Relaxed structures: P42/mnm TiO2(110) on R3c Ag3AsSe3(11-20)

3 cells of TiO2(110) on 1 of Ag3AsSe3(11-20), with [1-11] along [1-10-1]; the film is strained by +1.0% and −2.3% in the plane and +1.0% along its normal. The learned potential PET-MAD placed the film on the substrate, for up to three pairs of terminations. DFT then relaxed up to 6 Å on each side of the interface, with the rest of the substrate held and the rest of the film rigid, and the same atoms of each slab alone.

The interface (24 Ag, 8 As, 72 O, 24 Se and 36 Ti atoms), relaxed in r2SCAN+rVV10:
164
Lattice="7.1638 0 0 3.4982 7.9337 0 0 0 56" pbc="T T F"
Se 2.589 0.184 7.129
Se 4.014 4.01 7.702
Ag 4.041 6.663 7.819
Ag 0.713 1.502 8.133
As 3.807 0.775 9.128
Se 8.773 6.748 9.057
Ag 1.893 3.821 9.195
As 5.469 4.712 9.448
Se 6.845 2.76 10.022
Ag 3.541 7.654 10.563
Se 2.557 0.07 11.145
Se 3.93 4.34 11.293
Ag 8.421 5.85 11.484
Ag 1.863 2.37 12.09
Ag 5.138 2.389 12.605
Ag 5.187 5.526 13.126
Se 6.269 0.176 13.196
Se 7.722 4.274 13.383
Ag 7.325 7.743 13.923
Se 3.593 2.936 14.923
As 0.408 0.924 15.111
As 2.157 4.891 15.111
Se 5.342 6.902 15.298
Ag 5.575 3.776 16.298
Se 5.973 0.307 16.838
Se 8.018 4.143 17.025
Ag 3.438 1.56 17.095
Ag 6.887 6.356 17.616
Ag 3.305 6.356 18.282
Ag 7.02 1.56 18.803
Se 4.437 4.143 18.873
Se 2.391 0.307 19.06
Ag 1.994 3.776 19.6
Se 8.924 6.902 20.6
As 3.99 0.924 20.787
As 5.739 4.891 20.787
Se 7.174 2.936 20.974
Ag 3.743 7.743 21.975
Se 4.14 4.274 22.515
Se 2.688 0.176 22.702
Ag 8.769 5.526 22.771
Ag 1.556 2.389 23.292
Ag 5.384 2.396 23.81
Ag 5.155 5.711 24.358
Se 6.228 0.166 24.698
Se 7.609 4.309 24.677
Ag 7.279 7.796 25.4
Se 3.453 2.959 25.95
As 9.135 4.794 26.514
As 7.516 0.911 26.646
Se 5.258 6.851 26.651
Ag 5.358 4.064 27.314
Ag 4.199 1.54 27.873
Ag 7.442 6.656 28.223
Se 7.726 3.986 28.29
Se 6.224 0.129 28.518
O 3.559 2.1 29.988
O 4.754 4.744 29.96
O 5.956 7.373 29.982
O 1.143 1.596 31.104
O 6.035 2.611 31.09
Ti 4.176 3.429 31.103
O 2.32 4.256 31.148
Ti 5.314 6.062 31.107
Ti 2.986 0.775 31.155
O 7.192 5.261 31.189
O 3.484 6.863 31.194
O 8.347 7.873 31.154
Ti 6.587 0.786 31.305
Ti 7.763 3.441 31.358
Ti 8.923 6.067 31.452
O 3.59 2.098 32.538
O 4.758 4.73 32.532
O 5.899 7.403 32.544
O 6.573 0.785 33.203
O 7.752 3.42 33.208
O 8.916 6.065 33.254
Ti 3.542 2.121 34.434
Ti 4.711 4.764 34.423
Ti 5.871 7.408 34.436
O 4.191 0.252 34.513
O 1.805 1.309 34.511
Ti 7.104 2.12 34.531
O 5.36 2.898 34.513
O 2.972 3.95 34.508
O 6.524 5.543 34.509
O 4.136 6.592 34.509
Ti 8.27 4.763 34.599
Ti 9.442 7.435 34.573
O 6.582 0.779 35.787
O 7.748 3.423 35.787
O 8.914 6.068 35.787
O 3.587 2.1 36.496
O 4.753 4.744 36.496
O 5.919 7.389 36.496
Ti 3.002 0.777 37.78
Ti 6.584 0.777 37.78
O 1.178 1.587 37.778
O 5.992 2.613 37.78
Ti 4.168 3.422 37.78
Ti 7.751 3.422 37.78
O 2.344 4.231 37.778
O 7.159 5.258 37.78
Ti 5.334 6.066 37.78
Ti 8.916 6.066 37.78
O 3.51 6.876 37.778
O 8.325 7.903 37.78
O 3.583 2.101 39.063
O 4.749 4.746 39.063
O 5.915 7.39 39.063
O 6.585 0.777 39.772
O 7.752 3.422 39.772
O 8.918 6.066 39.772
O 4.177 0.265 41.054
O 1.827 1.291 41.055
Ti 3.586 2.099 41.055
Ti 7.167 2.099 41.055
O 5.343 2.909 41.054
O 2.994 3.936 41.055
Ti 4.752 4.744 41.055
Ti 8.333 4.744 41.055
O 6.509 5.554 41.054
O 4.16 6.58 41.055
Ti 5.918 7.388 41.055
Ti 9.499 7.388 41.055
O 6.582 0.779 42.338
O 7.748 3.423 42.338
O 8.914 6.068 42.338
O 3.587 2.1 43.047
O 4.753 4.744 43.047
O 5.919 7.389 43.047
Ti 3.098 0.735 44.24
Ti 4.264 3.38 44.24
Ti 5.43 6.024 44.24
O 1.208 1.568 44.343
O 5.976 2.625 44.334
O 2.374 4.213 44.343
O 7.142 5.27 44.334
O 3.54 6.857 44.343
O 8.308 7.915 44.334
Ti 6.65 0.743 44.452
Ti 7.816 3.387 44.452
Ti 8.982 6.032 44.452
O 3.589 2.096 45.598
O 4.756 4.74 45.598
O 5.921 7.385 45.598
O 6.582 0.783 46.315
O 7.748 3.428 46.315
O 8.914 6.072 46.315
Ti 3.58 2.095 47.406
Ti 4.746 4.74 47.406
Ti 5.912 7.384 47.406
O 4.123 0.277 47.738
O 1.869 1.271 47.733
O 5.289 2.921 47.738
O 3.035 3.916 47.733
O 6.455 5.566 47.738
O 4.201 6.56 47.733
Ti 7.154 2.083 47.788
Ti 8.32 4.728 47.788
Ti 9.486 7.372 47.788
O 6.577 0.77 48.879
O 7.743 3.414 48.879
O 8.909 6.059 48.879

The strained slab of P42/mnm TiO2(110) alone (72 O and 36 Ti atoms), relaxed in r2SCAN+rVV10:
108
Lattice="7.1638 0 0 3.4982 7.9337 0 0 0 32" pbc="T T F"
O 3.593 2.103 6.545
O 4.76 4.747 6.545
O 5.926 7.392 6.545
Ti 3.012 0.78 7.636
Ti 4.178 3.424 7.636
Ti 5.344 6.069 7.636
O 1.137 1.606 7.667
O 6.049 2.599 7.668
O 2.303 4.251 7.668
O 7.216 5.243 7.668
O 3.469 6.895 7.668
O 8.382 7.888 7.668
Ti 6.594 0.78 7.993
Ti 7.76 3.425 7.993
Ti 8.926 6.069 7.993
O 3.589 2.105 9.11
O 4.755 4.749 9.11
O 5.921 7.394 9.11
O 6.588 0.783 9.807
O 7.754 3.428 9.807
O 8.92 6.072 9.807
Ti 3.527 2.132 10.975
Ti 4.694 4.777 10.974
Ti 5.86 7.421 10.975
O 4.202 0.256 11.09
O 1.806 1.312 11.083
O 5.369 2.9 11.09
O 2.972 3.957 11.083
O 6.535 5.545 11.09
O 4.138 6.601 11.083
Ti 7.086 2.143 11.168
Ti 8.253 4.787 11.169
Ti 9.418 7.433 11.168
O 6.59 0.782 12.369
O 7.756 3.427 12.369
O 8.922 6.071 12.369
O 3.595 2.103 13.078
O 4.761 4.748 13.078
O 5.927 7.392 13.078
Ti 3.01 0.781 14.362
Ti 6.593 0.78 14.362
O 1.187 1.59 14.36
O 6.001 2.617 14.362
Ti 4.176 3.425 14.362
Ti 7.759 3.425 14.362
O 2.353 4.235 14.36
O 7.167 5.261 14.362
Ti 5.343 6.07 14.362
Ti 8.925 6.07 14.362
O 3.519 6.879 14.36
O 8.333 7.906 14.362
O 3.591 2.105 15.645
O 4.757 4.749 15.645
O 5.923 7.394 15.645
O 6.594 0.781 16.354
O 7.76 3.425 16.354
O 8.926 6.07 16.354
O 4.185 0.268 17.636
O 1.836 1.295 17.637
Ti 3.594 2.103 17.637
Ti 7.175 2.103 17.637
O 5.351 2.913 17.636
O 3.002 3.939 17.637
Ti 4.76 4.747 17.637
Ti 8.341 4.747 17.637
O 6.518 5.557 17.636
O 4.168 6.584 17.637
Ti 5.926 7.392 17.637
Ti 9.508 7.392 17.637
O 6.59 0.782 18.92
O 7.756 3.427 18.92
O 8.922 6.071 18.92
O 3.595 2.103 19.629
O 4.761 4.748 19.629
O 5.927 7.392 19.629
Ti 3.106 0.738 20.822
Ti 4.272 3.383 20.822
Ti 5.438 6.028 20.822
O 1.216 1.572 20.925
O 5.984 2.629 20.916
O 2.382 4.216 20.925
O 7.15 5.274 20.916
O 3.548 6.861 20.925
O 8.316 7.918 20.916
Ti 6.658 0.746 21.034
Ti 7.824 3.391 21.034
Ti 8.99 6.035 21.034
O 3.598 2.099 22.18
O 4.764 4.744 22.18
O 5.93 7.388 22.18
O 6.59 0.786 22.897
O 7.757 3.431 22.897
O 8.922 6.076 22.897
Ti 3.588 2.099 23.988
Ti 4.754 4.743 23.988
Ti 5.92 7.388 23.988
O 4.131 0.28 24.32
O 1.877 1.275 24.315
O 5.298 2.925 24.32
O 3.043 3.919 24.315
O 6.464 5.569 24.32
O 4.209 6.564 24.315
Ti 7.162 2.087 24.37
Ti 8.328 4.731 24.37
Ti 9.494 7.376 24.37
O 6.585 0.773 25.461
O 7.751 3.418 25.461
O 8.917 6.062 25.461
